Relaxed surfaces of Bi5Ir3Mo12O48 (R3)

Miller indices refer to the conventional cell with roughly a = 9.6 Å, c = 51.9 Å. A slab's termination, or an adsorbate's site, needn't be the most stable one. Unless it was free, the lattice is the bulk crystal's, which may come from another functional.

A (10-14) slab (10 Bi, 6 Ir, 24 Mo and 96 O atoms), relaxed in r2SCAN with the first 39 atoms held:
136
Lattice="9.6742 0 0 0 20.3803 0 0 0 28.9393" pbc="T T F"
O 1.481 16.876 6.366
O 4.08 0.855 6.525
O 1.718 6.632 6.543
O 4.127 11.155 6.588
O 1.539 1.413 7.692
O 1.587 11.689 7.727
O 1.025 14.406 7.72
O 1.191 4.189 7.914
Mo 1.426 16.149 7.895
Mo 3.213 0.807 7.976
Mo 3.258 11.087 8.039
Mo 1.583 5.939 8.083
Ir 0.069 2.583 8.264
Ir 0.047 12.781 8.291
Bi 4.663 17.786 8.305
Bi 4.71 7.718 8.35
O 6.366 9.416 8.367
O 8.619 0.952 8.528
O 6.513 6.209 8.498
O 6.475 19.372 8.452
O 3.188 19.466 8.541
O 8.159 3.776 8.576
O 3.215 9.364 8.594
O 8.685 11.137 8.668
O 8.067 13.838 8.712
O 6.102 15.976 8.719
O 3.048 16.348 8.667
O 3.181 6.193 8.892
O 0.209 16.976 8.909
O 0.303 6.807 8.988
O 4.041 1.809 9.196
O 4.127 12.03 9.285
Mo 7.148 4.908 9.506
Mo 7.457 10.177 9.521
Mo 7.551 20.286 9.496
Mo 6.972 14.813 9.722
O 0.506 2.737 10.108
O 0.7 12.937 10.068
O 5.766 4.084 10.202
O 4.761 17.974 10.431
O 4.892 7.931 10.467
O 8.268 8.92 10.466
O 8.505 19.174 10.487
O 6.608 0.933 10.584
O 6.495 11.166 10.635
O 5.811 13.825 10.617
O 8.113 5.593 10.828
O 7.957 15.698 10.904
Bi 9.638 7.215 11.133
Ir 4.852 12.172 11.139
Bi 9.616 17.274 11.139
Bi 4.829 2.192 11.225
O 1.319 5.322 11.278
O 2.121 8.307 11.393
O 1.38 15.426 11.38
Mo 1.525 13.672 11.479
O 2.026 18.375 11.465
O 3.885 0.145 11.602
Mo 1.141 3.593 11.555
O 3.947 10.466 11.623
O 3.227 13.208 11.601
Mo 3.79 8.707 11.689
Mo 3.715 18.78 11.678
O 2.718 2.939 11.966
O 0.029 3.307 12.874
O 0.683 13.092 12.895
O 5.491 12.284 13.031
O 8.475 7.029 13.255
O 4.243 8.097 13.28
O 4.277 18.273 13.262
O 5.817 2.114 13.452
O 8.78 17.498 13.456
Mo 5.852 11.744 14.668
O 5.546 10.006 14.808
Mo 7.968 6.707 14.882
O 7.559 12.036 14.943
O 7.978 15.145 14.871
Mo 7.994 16.905 14.904
O 6.343 17.506 14.991
O 5.485 20.198 15.036
Mo 5.957 1.523 15.081
O 6.327 7.306 15.101
Bi 9.488 13.335 15.121
O 8.008 4.967 15.194
Ir 4.62 8.301 15.24
Ir 4.604 18.427 15.229
Bi 9.486 3.137 15.26
O 1.362 15.049 15.304
O 1.338 1.434 15.45
O 1.49 4.751 15.385
O 7.651 1.702 15.52
O 2.928 9.318 15.462
O 3.711 16.679 15.485
O 2.87 19.37 15.482
O 1.093 11.497 15.63
O 3.638 6.631 15.678
O 4.78 12.711 15.76
O 9.196 7.616 15.887
O 4.835 2.585 16.049
Mo 2.524 15.771 16.432
O 8.888 17.45 16.368
Mo 1.999 0.169 16.498
Mo 2.482 5.626 16.564
Mo 2.026 10.352 16.597
O 4.987 8.525 17.187
O 4.853 18.545 17.196
O 9.296 13.565 17.324
O 3.305 14.492 17.37
O 0.672 19.762 17.351
O 9.346 3.463 17.468
O 6.203 11.182 17.487
O 3.34 4.483 17.608
O 1.421 6.619 17.584
O 0.937 9.367 17.598
O 6.462 14.298 17.559
O 1.702 16.83 17.562
O 3.066 0.909 17.675
O 3.121 11.219 17.661
O 5.969 0.861 17.791
Ir 9.464 7.76 17.773
Bi 4.782 12.872 17.912
O 8.309 6.158 17.985
O 7.862 8.86 18.05
O 6.477 3.864 18.139
Mo 6.189 9.49 18.129
Bi 4.643 2.668 18.158
Mo 5.828 19.53 18.342
Mo 8.165 4.423 18.428
Mo 8.044 14.267 18.41
Bi 9.452 17.894 18.374
O 7.476 18.848 18.496
O 8.526 15.923 18.894
O 5.658 9.526 19.734
O 7.856 13.291 19.783
O 5.058 19.499 19.849
O 8.562 4.227 20.058

A (10-14) slab with NH3 added as an adsorbate (10 Bi, 3 H, 6 Ir, 24 Mo, 1 N and 96 O atoms), relaxed in r2SCAN with the first 39 atoms held:
140
Lattice="9.6742 0 0 0 20.3803 0 0 0 28.9393" pbc="T T F"
O 1.481 16.876 6.366
O 4.08 0.855 6.525
O 1.718 6.632 6.543
O 4.127 11.155 6.588
O 1.539 1.413 7.692
O 1.587 11.689 7.727
O 1.025 14.406 7.72
O 1.191 4.189 7.914
Mo 1.426 16.149 7.895
Mo 3.213 0.807 7.976
Mo 3.258 11.087 8.039
Mo 1.583 5.939 8.083
Ir 0.069 2.583 8.264
Ir 0.047 12.781 8.291
Bi 4.663 17.786 8.305
Bi 4.71 7.718 8.35
O 6.366 9.416 8.367
O 8.619 0.952 8.528
O 6.513 6.209 8.498
O 6.475 19.372 8.452
O 3.188 19.466 8.541
O 8.159 3.776 8.576
O 3.215 9.364 8.594
O 8.685 11.137 8.668
O 8.067 13.838 8.712
O 6.102 15.976 8.719
O 3.048 16.348 8.667
O 3.181 6.193 8.892
O 0.209 16.976 8.909
O 0.303 6.807 8.988
O 4.041 1.809 9.196
O 4.127 12.03 9.285
Mo 7.148 4.908 9.506
Mo 7.457 10.177 9.521
Mo 7.551 20.286 9.496
Mo 6.972 14.813 9.722
O 0.506 2.737 10.108
O 0.7 12.937 10.068
O 5.766 4.084 10.202
O 4.76 17.975 10.432
O 4.894 7.932 10.467
O 8.272 8.919 10.461
O 8.506 19.172 10.485
O 6.611 0.931 10.587
O 6.496 11.166 10.637
O 5.811 13.826 10.618
O 8.119 5.587 10.824
O 7.957 15.697 10.905
Bi 9.627 7.224 11.142
Ir 4.852 12.172 11.14
Bi 9.615 17.273 11.135
Bi 4.832 2.196 11.222
O 1.305 5.307 11.317
O 2.132 8.302 11.419
O 1.379 15.423 11.382
Mo 1.523 13.669 11.482
O 2.023 18.378 11.459
O 3.88 0.148 11.594
Mo 1.139 3.576 11.565
O 3.946 10.469 11.625
O 3.225 13.207 11.603
Mo 3.8 8.708 11.699
Mo 3.711 18.784 11.675
O 2.723 2.931 11.958
O 0.033 3.258 12.887
O 0.681 13.091 12.9
O 5.485 12.283 13.035
O 8.34 7.17 13.141
O 4.267 8.109 13.291
O 4.267 18.287 13.265
O 5.797 2.138 13.467
O 8.771 17.483 13.456
Mo 5.837 11.748 14.677
Mo 7.954 6.768 14.793
O 5.556 10.011 14.844
O 7.953 15.156 14.909
Mo 7.982 16.917 14.912
O 8.095 5.009 15.036
O 7.536 12.06 14.986
O 6.338 17.537 14.991
Mo 5.957 1.543 15.091
O 6.302 7.291 15.137
Bi 9.467 13.341 15.127
O 5.439 20.231 15.06
Bi 9.475 3.173 15.239
Ir 4.589 18.44 15.232
Ir 4.606 8.314 15.257
O 1.325 15.089 15.3
O 1.315 1.409 15.428
O 1.572 4.658 15.38
O 7.66 1.682 15.497
O 2.923 9.359 15.453
O 3.709 16.682 15.474
O 2.838 19.351 15.49
O 3.6 6.66 15.693
O 1.004 11.462 15.67
O 9.165 7.651 15.766
O 4.757 12.691 15.783
O 4.914 2.658 16.095
Mo 2.501 15.798 16.42
O 8.88 17.484 16.366
Mo 1.982 0.172 16.492
Mo 2.492 5.598 16.568
Mo 1.987 10.335 16.608
O 4.936 8.538 17.211
O 4.841 18.552 17.201
O 9.267 13.562 17.328
O 3.26 14.503 17.352
O 0.661 19.787 17.384
O 9.298 3.497 17.484
O 3.07 0.939 17.638
O 1.351 6.526 17.561
O 0.965 9.291 17.617
O 6.152 11.187 17.619
O 6.429 14.277 17.611
O 1.698 16.864 17.558
O 3.39 4.516 17.651
O 3.065 11.223 17.681
O 5.97 0.862 17.813
O 8.17 6.157 17.805
Ir 9.426 7.714 17.757
O 7.834 8.865 17.926
Bi 4.719 12.874 17.929
Bi 4.639 2.661 18.19
Mo 6.171 9.461 18.15
O 6.508 3.824 18.44
Mo 8.028 14.263 18.427
Bi 9.442 17.908 18.37
Mo 5.811 19.531 18.356
Mo 8.177 4.491 18.464
O 7.454 18.843 18.529
O 8.511 15.926 18.879
N 9.651 7.722 19.809
O 5.742 9.358 19.791
O 7.888 13.305 19.822
O 5.025 19.506 19.857
O 8.793 4.591 20.051
H 0.912 8.016 20.079
H 9.481 6.788 20.188
H 8.985 8.365 20.232

A (10-14) slab with NH3 added as an adsorbate (10 Bi, 3 H, 6 Ir, 24 Mo, 1 N and 96 O atoms), relaxed in r2SCAN with the first 38 atoms held:
140
Lattice="9.6742 0 0 0 20.3803 0 0 0 28.9393" pbc="T T F"
O 8.455 3.527 6.366
O 8.339 13.469 6.449
O 5.508 9.094 6.638
O 5.03 19.194 6.586
O 7.663 18.778 7.598
O 8.662 5.958 7.814
O 8.072 8.663 7.786
O 8.714 15.982 7.751
Mo 8.367 4.188 7.922
Mo 6.025 19.422 7.938
Mo 8.327 14.237 7.956
Mo 6.39 9.248 8.075
Bi 9.602 17.936 8.197
O 6.192 0.797 8.301
Bi 4.917 2.615 8.316
Ir 9.623 7.599 8.373
Bi 4.978 12.706 8.434
O 6.417 10.993 8.539
O 3.272 1.008 8.616
O 6.725 3.861 8.594
O 3.154 11.15 8.622
O 6.691 14.054 8.687
O 1.603 6.548 8.816
O 0.972 9.25 8.779
O 1.746 16.681 8.85
O 9.615 3.416 8.956
O 3.429 4.301 9.011
O 9.53 13.457 9.021
O 3.65 14.522 9
O 0.929 19.872 9.229
O 5.343 18.525 9.324
O 5.537 8.345 9.364
Mo 2.135 10.22 9.71
Mo 2.311 0.316 9.926
Mo 2.62 5.585 9.911
Mo 2.714 15.694 9.936
O 8.964 7.438 10.146
O 8.878 17.597 10.236
O 5.069 2.283 10.421
O 4.996 12.5 10.558
O 3.84 6.562 10.75
O 3.18 9.22 10.738
O 1.256 11.334 10.772
O 3.772 16.746 10.877
O 3.263 19.548 10.893
O 1.728 1.619 10.976
O 7.866 1.638 11.106
O 1.561 4.859 11.132
O 1.645 14.831 11.064
Bi 0.039 3.123 11.173
Ir 4.829 8.217 11.238
Bi 0.04 13.212 11.232
Ir 4.831 18.381 11.245
O 8.113 4.898 11.294
Mo 6.185 1.397 11.539
Mo 8.125 6.64 11.525
O 8.244 15.042 11.463
O 7.693 11.976 11.591
Mo 8.093 16.791 11.618
O 6.389 17.224 11.617
O 5.879 20.032 11.558
O 6.457 7.195 11.701
O 5.75 9.917 11.69
Mo 5.989 11.66 11.817
O 9.002 7.013 12.996
O 5.911 2.018 13.139
O 8.868 17.341 13.087
O 4.27 8.116 13.176
O 4.381 18.244 13.187
O 0.553 2.978 13.424
O 5.481 12.266 13.395
O 0.947 13.092 13.423
Mo 3.86 8.658 14.808
Mo 3.889 18.695 14.811
O 3.974 0.065 14.942
O 4.083 10.411 14.939
Mo 1.086 3.404 15.025
O 3.293 13.168 15.035
Mo 1.586 13.604 14.958
O 1.26 5.181 15.09
O 2.178 8.287 15.065
O 2.226 18.212 15.062
O 1.368 15.343 15.178
O 2.647 2.674 15.305
Bi 0.077 7.088 15.278
Ir 4.976 12.156 15.329
Bi 4.929 2.081 15.428
Bi 0.078 17.311 15.351
O 8.082 15.73 15.528
O 8.123 5.594 15.716
O 6.667 11.172 15.679
O 5.942 13.838 15.753
O 6.64 0.721 15.875
O 8.33 8.858 15.92
O 4.891 7.774 16.029
O 4.999 17.911 16.018
O 9.46 2.736 16.072
O 0.607 12.7 16.184
O 8.77 19.256 16.245
O 6.114 3.767 16.555
Mo 7.124 14.781 16.672
Mo 7.55 10.14 16.83
Mo 7.319 4.889 17.136
Mo 7.602 20.26 17.103
O 4.468 12.028 17.257
O 4.335 1.569 17.48
O 0.433 6.721 17.48
O 0.383 16.942 17.509
O 8.208 13.758 17.633
O 3.243 16.222 17.561
O 1.423 1.097 17.704
O 3.35 9.366 17.727
O 1.467 3.934 17.772
O 8.767 11.049 17.75
O 6.297 15.887 17.777
O 3.302 19.259 17.945
Ir 0.073 2.528 18.05
O 6.521 6.178 18.037
O 6.42 9.439 17.983
Ir 0.171 12.685 18.039
O 3.246 6.202 18.06
Bi 4.866 17.623 18.148
O 6.554 19.254 18.103
O 8.362 1.085 18.17
O 8.436 4.039 18.247
Bi 4.847 7.751 18.193
Mo 3.037 0.623 18.29
Mo 1.574 5.643 18.348
Mo 3.433 11.051 18.36
Mo 1.662 16.033 18.388
O 1.22 14.299 18.478
O 1.746 11.641 18.563
O 4.171 10.992 19.886
O 3.082 0.945 19.968
O 1.196 5.65 20.007
O 1.838 16.667 19.953
N 0.359 2.44 20.103
H 1.206 1.919 20.347
H 0.459 3.386 20.474
H 9.245 1.999 20.569

A (10-14) slab with NH3 added as an adsorbate (10 Bi, 3 H, 6 Ir, 24 Mo, 1 N and 96 O atoms), relaxed in r2SCAN with the first 38 atoms held:
140
Lattice="9.6742 0 0 0 20.3803 0 0 0 28.9393" pbc="T T F"
O 8.455 3.527 6.366
O 8.339 13.469 6.449
O 5.508 9.094 6.638
O 5.03 19.194 6.586
O 7.663 18.778 7.598
O 8.662 5.958 7.814
O 8.072 8.663 7.786
O 8.714 15.982 7.751
Mo 8.367 4.188 7.922
Mo 6.025 19.422 7.938
Mo 8.327 14.237 7.956
Mo 6.39 9.248 8.075
Bi 9.602 17.936 8.197
O 6.192 0.797 8.301
Bi 4.917 2.615 8.316
Ir 9.623 7.599 8.373
Bi 4.978 12.706 8.434
O 6.417 10.993 8.539
O 3.272 1.008 8.616
O 6.725 3.861 8.594
O 3.154 11.15 8.622
O 6.691 14.054 8.687
O 1.603 6.548 8.816
O 0.972 9.25 8.779
O 1.746 16.681 8.85
O 9.615 3.416 8.956
O 3.429 4.301 9.011
O 9.53 13.457 9.021
O 3.65 14.522 9
O 0.929 19.872 9.229
O 5.343 18.525 9.324
O 5.537 8.345 9.364
Mo 2.135 10.22 9.71
Mo 2.311 0.316 9.926
Mo 2.62 5.585 9.911
Mo 2.714 15.694 9.936
O 8.964 7.438 10.146
O 8.878 17.597 10.236
O 5.07 2.287 10.42
O 4.995 12.495 10.552
O 3.183 9.217 10.732
O 3.838 6.562 10.75
O 1.261 11.327 10.782
O 3.78 16.747 10.865
O 3.263 19.541 10.881
O 1.732 1.614 10.991
O 7.882 1.627 11.032
O 1.557 4.854 11.128
O 1.661 14.833 11.081
Bi 0.036 3.126 11.171
O 8.105 4.877 11.229
Ir 4.829 8.217 11.231
Ir 4.829 18.381 11.24
Bi 0.048 13.21 11.26
Mo 6.209 1.396 11.512
Mo 8.117 6.616 11.503
O 7.716 11.962 11.527
O 8.24 15.041 11.461
Mo 8.092 16.789 11.615
O 6.39 17.228 11.619
O 5.876 20.037 11.557
O 6.454 7.183 11.697
O 5.757 9.914 11.682
Mo 6.014 11.657 11.787
O 9.006 6.955 12.973
O 5.988 2.036 13.112
O 8.87 17.343 13.083
O 4.239 8.136 13.151
O 4.34 18.238 13.162
O 5.539 12.29 13.362
O 0.363 3.256 13.54
O 0.729 13.042 13.522
Mo 3.825 8.749 14.756
O 3.941 10.516 14.804
O 3.296 13.322 14.782
Mo 3.81 18.695 14.768
O 4.056 0.055 14.864
Mo 1.58 13.751 14.885
O 1.356 15.519 14.868
O 2.099 18.331 14.88
Mo 1.048 3.526 15.11
O 2.17 8.315 15.078
O 2.565 2.687 15.193
O 1.357 5.279 15.233
Ir 4.889 12.218 15.245
Bi 0.056 7.157 15.25
Bi 0.043 17.309 15.309
Bi 4.915 2.097 15.355
O 8.055 15.706 15.488
O 8.186 5.555 15.643
O 6.482 11.122 15.702
O 5.9 13.852 15.74
O 8.226 8.84 15.833
O 6.673 0.876 15.887
O 4.861 17.737 15.914
O 4.939 7.992 15.987
O 9.407 2.714 16.142
O 8.702 19.322 16.323
O 6.018 3.875 16.414
O 0.852 13.105 16.353
Mo 7.07 14.815 16.652
Mo 7.491 10.136 16.774
Mo 7.277 4.916 17.035
O 4.229 12.124 17.124
Mo 7.522 20.318 17.138
O 4.257 1.587 17.386
O 0.415 6.79 17.445
O 3.199 19.227 17.448
O 8.765 11.112 17.523
O 0.308 16.794 17.47
O 3.291 6.22 17.612
O 3.119 16.044 17.636
O 1.373 3.94 17.682
O 8.114 13.805 17.669
O 6.233 15.953 17.726
O 3.331 9.437 17.804
O 6.536 6.252 17.916
O 1.392 1.128 17.984
Ir 9.664 2.515 18.029
O 6.474 9.447 18.046
Bi 4.7 17.598 18.038
O 6.373 19.297 17.999
Mo 1.659 5.69 18.131
Bi 4.818 7.78 18.123
Mo 3.058 0.502 18.173
O 8.312 3.99 18.156
Ir 0.068 12.739 18.151
O 8.298 1.084 18.28
Mo 3.353 11.155 18.35
Mo 1.54 16.004 18.499
O 1.658 11.665 18.654
O 1.012 14.332 18.905
O 3.459 0.386 19.813
O 1.567 5.839 19.811
O 4.211 11.236 19.818
O 1.752 16.888 19.936
H 8.056 12 20.003
N 9.002 12.373 20.024
H 9.606 11.694 20.482
H 9.005 13.224 20.582

A (10-14) slab (10 Bi, 6 Ir, 24 Mo and 96 O atoms), relaxed in r2SCAN with the first 38 atoms held:
136
Lattice="9.6742 0 0 0 20.3803 0 0 0 28.9393" pbc="T T F"
O 8.455 3.527 6.366
O 8.339 13.469 6.449
O 5.508 9.094 6.638
O 5.03 19.194 6.586
O 7.663 18.778 7.598
O 8.662 5.958 7.814
O 8.072 8.663 7.786
O 8.714 15.982 7.751
Mo 8.367 4.188 7.922
Mo 6.025 19.422 7.938
Mo 8.327 14.237 7.956
Mo 6.39 9.248 8.075
Bi 9.602 17.936 8.197
O 6.192 0.797 8.301
Bi 4.917 2.615 8.316
Ir 9.623 7.599 8.373
Bi 4.978 12.706 8.434
O 6.417 10.993 8.539
O 3.272 1.008 8.616
O 6.725 3.861 8.594
O 3.154 11.15 8.622
O 6.691 14.054 8.687
O 1.603 6.548 8.816
O 0.972 9.25 8.779
O 1.746 16.681 8.85
O 9.615 3.416 8.956
O 3.429 4.301 9.011
O 9.53 13.457 9.021
O 3.65 14.522 9
O 0.929 19.872 9.229
O 5.343 18.525 9.324
O 5.537 8.345 9.364
Mo 2.135 10.22 9.71
Mo 2.311 0.316 9.926
Mo 2.62 5.585 9.911
Mo 2.714 15.694 9.936
O 8.964 7.438 10.146
O 8.878 17.597 10.236
O 5.072 2.284 10.419
O 4.998 12.498 10.559
O 3.839 6.562 10.748
O 3.182 9.22 10.737
O 1.254 11.331 10.772
O 3.773 16.746 10.875
O 3.265 19.544 10.883
O 1.733 1.613 10.991
O 7.885 1.626 11.031
O 1.558 4.855 11.129
O 1.648 14.829 11.066
Bi 0.036 3.128 11.171
O 8.109 4.877 11.235
Ir 4.828 8.217 11.234
Bi 0.038 13.212 11.235
Ir 4.831 18.38 11.242
Mo 6.213 1.391 11.508
Mo 8.117 6.617 11.504
O 8.244 15.041 11.464
O 5.886 20.031 11.55
O 7.689 11.98 11.607
Mo 8.091 16.79 11.616
O 6.387 17.221 11.614
O 6.453 7.182 11.695
O 5.75 9.917 11.69
Mo 5.985 11.661 11.824
O 9.001 6.964 12.973
O 5.99 2.022 13.111
O 8.863 17.344 13.085
O 4.25 8.124 13.158
O 4.368 18.234 13.174
O 5.469 12.265 13.4
O 0.905 13.036 13.428
O 0.36 3.252 13.534
Mo 3.835 8.677 14.783
Mo 3.852 18.658 14.795
O 3.975 0.034 14.868
O 3.988 10.44 14.889
O 2.177 18.159 14.942
O 3.265 13.201 15.008
Mo 1.542 13.576 14.957
Mo 1.05 3.505 15.104
O 2.165 8.259 15.06
O 2.575 2.674 15.16
O 1.352 5.259 15.234
O 1.272 15.307 15.165
Bi 4.895 2.057 15.346
Bi 0.055 7.137 15.268
Ir 4.919 12.15 15.324
Bi 0.039 17.301 15.346
O 8.014 15.741 15.518
O 8.185 5.518 15.635
O 6.569 11.107 15.701
O 5.912 13.806 15.782
O 6.633 0.78 15.884
O 4.996 17.798 15.926
O 4.934 7.856 15.978
O 8.276 8.825 15.951
O 9.404 2.647 16.102
O 0.607 12.647 16.196
O 8.72 19.259 16.244
O 6.019 3.827 16.384
Mo 7.083 14.785 16.677
Mo 7.463 10.096 16.858
Mo 7.275 4.864 17.018
Mo 7.541 20.244 17.102
O 4.361 11.999 17.235
O 4.254 1.579 17.387
O 0.414 6.736 17.449
O 3.199 16.125 17.43
O 3.254 19.199 17.45
O 0.356 16.892 17.5
O 1.363 3.865 17.612
O 3.284 6.118 17.574
O 8.194 13.777 17.621
O 3.304 9.309 17.702
O 8.663 11.044 17.754
O 6.248 15.883 17.789
O 1.388 1.063 17.931
O 6.534 6.189 17.916
Ir 9.663 2.451 17.988
O 6.352 9.382 18.023
Ir 0.118 12.65 18.037
O 6.45 19.225 18.026
O 8.314 3.927 18.125
Mo 1.652 5.608 18.1
Bi 4.789 7.673 18.131
Bi 4.761 17.583 18.053
Mo 3.064 0.475 18.162
O 8.31 1.015 18.23
Mo 3.356 10.996 18.342
Mo 1.654 15.966 18.33
O 1.207 14.234 18.481
O 1.66 11.556 18.565
O 3.436 0.379 19.808
O 1.581 5.719 19.782
O 4.103 10.95 19.861
O 1.935 16.643 19.861
